Relaxed surfaces of HfGe2 (Cmcm)

Miller indices refer to the conventional cell with roughly a = 3.8 Å, b = 15.0 Å, c = 3.8 Å. A slab's termination, or an adsorbate's site, needn't be the most stable one. Unless it was free, the lattice is the bulk crystal's, which may come from another functional.

A (131) slab (20 Ge and 10 Hf atoms), relaxed in r2SCAN:
30
Lattice="5.3277 0 0 1.2882 8.5184 0 0 0 24.7527" pbc="T T F"
Ge 3.404 6.376 7.293
Ge 0.71 1.147 7.528
Ge 3.423 1.124 7.548
Ge 1.973 4.347 7.562
Hf 4.648 3.729 7.744
Hf 6.046 7.048 7.929
Ge 6.076 5.14 9.834
Hf 2.069 2.466 9.86
Ge 2.048 8.435 9.949
Ge 4.7 8.426 9.951
Hf 3.369 5.848 10.155
Ge 4.727 3 10.251
Hf 4.772 1.165 12.235
Ge 3.395 4.009 12.236
Ge 2.064 7.148 12.364
Ge 4.727 7.163 12.388
Ge 2.108 1.783 12.516
Hf 0.731 4.627 12.518
Ge 0.776 2.793 14.501
Hf 3.422 8.463 14.597
Ge 2.091 5.885 14.802
Ge 4.742 5.875 14.804
Ge 4.755 0.652 14.919
Hf 3.433 3.326 14.893
Hf 6.073 7.263 16.824
Hf 0.854 2.064 17.009
Ge 3.53 1.445 17.191
Ge 4.793 4.645 17.224
Ge 2.08 4.669 17.204
Ge 3.386 7.935 17.46
